Relaxed surfaces of ZrPt3 (P63/mmc)

Miller indices refer to the conventional cell with roughly a = 5.7 Å, c = 4.6 Å. A slab's termination, or an adsorbate's site, needn't be the most stable one. Unless it was free, the lattice is the bulk crystal's, which may come from another functional.

A (0001) slab (18 Pt and 6 Zr atoms), relaxed in r2SCAN+rVV10:
24
Lattice="5.6679 0 0 -2.834 4.9086 0 0 0 26.5887" pbc="T T F"
Pt 1.454 0.839 7.512
Pt 4.214 0.839 7.512
Pt 2.834 3.23 7.512
Zr 0 3.272 7.612
Pt 0 1.617 9.828
Zr 2.834 1.636 9.771
Pt -1.434 4.1 9.828
Pt 1.434 4.1 9.828
Pt 1.397 0.807 12.138
Pt 4.271 0.807 12.138
Zr 0 3.272 12.13
Pt 2.834 3.295 12.138
Pt 0 1.613 14.451
Zr 2.834 1.636 14.459
Pt -1.437 4.102 14.451
Pt 1.437 4.102 14.451
Pt 1.4 0.808 16.761
Pt 4.268 0.808 16.761
Zr 0 3.272 16.818
Pt 2.834 3.292 16.761
Zr 2.834 1.636 18.977
Pt 0 1.678 19.077
Pt -1.38 4.069 19.077
Pt 1.38 4.069 19.077

A (10-10) slab (18 Pt and 6 Zr atoms), relaxed in r2SCAN+rVV10:
24
Lattice="4.6355 0 0 0 5.6679 0 0 0 28.1153" pbc="T T F"
Pt 1.159 1.421 7.564
Pt 1.159 4.247 7.564
Pt 3.477 2.834 8.173
Zr 3.477 0 8.375
Zr 1.159 2.834 9.889
Pt 1.159 0 10.037
Pt 3.477 1.401 10.804
Pt 3.477 4.267 10.804
Pt 1.159 1.401 12.41
Pt 1.159 4.267 12.41
Pt 3.477 0 13.226
Zr 3.477 2.834 13.247
Zr 1.159 0 14.869
Pt 1.159 2.834 14.889
Pt 3.477 1.433 15.706
Pt 3.477 4.235 15.706
Pt 1.159 1.433 17.311
Pt 1.159 4.235 17.311
Pt 3.477 2.834 18.078
Zr 3.477 0 18.226
Zr 1.159 2.834 19.74
Pt 1.159 0 19.942
Pt 3.477 1.413 20.552
Pt 3.477 4.255 20.552

A (10-13) slab (42 Pt and 14 Zr atoms), relaxed in r2SCAN+rVV10:
56
Lattice="5.6679 0 0 2.834 15.4381 0 0 0 25.0868" pbc="T T F"
Pt 2.834 2.631 7.668
Zr 5.668 2.682 7.723
Pt 4.203 8.869 8.123
Pt 7.133 8.869 8.123
Pt 1.444 0.391 8.271
Pt 4.224 0.391 8.271
Pt 2.834 6.594 8.666
Zr 5.668 6.701 8.816
Pt 2.834 13.51 9.022
Zr 5.668 13.533 9.088
Pt 1.437 4.324 9.332
Pt 4.23 4.324 9.332
Pt 4.251 11.245 9.614
Pt 7.085 11.245 9.614
Zr 2.834 1.902 10.226
Pt 5.668 1.922 10.231
Zr 2.834 8.832 10.449
Pt 5.668 8.944 10.457
Pt 4.239 15.022 10.98
Pt 7.097 15.022 10.98
Pt 1.427 6.485 11.19
Pt 4.241 6.485 11.19
Zr 2.834 12.643 11.635
Pt 5.668 12.621 11.676
Pt 2.834 4.184 11.919
Zr 5.668 4.18 11.896
Pt 4.265 10.323 12.41
Pt 7.071 10.323 12.41
Pt 1.403 1.825 12.677
Pt 4.265 1.825 12.677
Pt 2.834 7.964 13.168
Zr 5.668 7.968 13.191
Pt 2.834 14.965 13.41
Zr 5.668 14.942 13.452
Pt 1.427 5.662 13.897
Pt 4.241 5.662 13.897
Pt 4.263 12.564 14.107
Pt 7.073 12.564 14.107
Pt 5.668 3.204 14.63
Zr 2.834 3.316 14.638
Zr 2.834 10.246 14.861
Pt 5.668 10.226 14.856
Pt 1.417 0.903 15.473
Pt 4.251 0.903 15.473
Pt 1.437 7.824 15.755
Pt 4.23 7.824 15.755
Zr 2.834 14.053 15.999
Pt 5.668 14.076 16.064
Zr 5.668 5.446 16.271
Pt 2.834 5.554 16.421
Pt 4.224 11.757 16.816
Pt 7.112 11.757 16.816
Pt 1.465 3.279 16.964
Pt 4.203 3.279 16.964
Pt 2.834 9.517 17.419
Zr 5.668 9.466 17.363

A (10-12) slab (30 Pt and 10 Zr atoms), relaxed in r2SCAN+rVV10:
40
Lattice="5.6679 0 0 0 10.8565 0 0 0 24.7916" pbc="T T F"
Pt 1.367 2.157 7.648
Pt 4.301 2.157 7.648
Pt 0 6.814 8.007
Zr 2.834 6.849 8.038
Pt 0 10.835 8.484
Zr 2.834 0.108 8.621
Pt 1.436 4.671 8.82
Pt 4.232 4.671 8.82
Pt 1.401 8.686 9.446
Pt 4.267 8.686 9.446
Zr 0 2.437 9.968
Pt 2.834 2.538 9.985
Zr 0 6.394 10.631
Pt 2.834 6.397 10.641
Pt 1.408 0.224 11.004
Pt 4.26 0.224 11.004
Pt 1.428 4.207 11.716
Pt 4.24 4.207 11.716
Pt 0 8.892 12.016
Zr 2.834 8.882 11.998
Pt 0 1.964 12.776
Zr 2.834 1.975 12.793
Pt 1.428 6.65 13.075
Pt 4.24 6.65 13.075
Pt 1.408 10.632 13.788
Pt 4.26 10.632 13.788
Zr 0 4.462 14.161
Pt 2.834 4.459 14.15
Pt 2.834 8.318 14.807
Zr 0 8.419 14.823
Pt 1.401 2.171 15.346
Pt 4.267 2.171 15.346
Pt 1.436 6.185 15.972
Pt 4.232 6.185 15.972
Zr 2.834 10.749 16.171
Pt 0 0.021 16.307
Pt 0 4.042 16.785
Zr 2.834 4.008 16.753
Pt 1.367 8.699 17.144
Pt 4.301 8.699 17.144
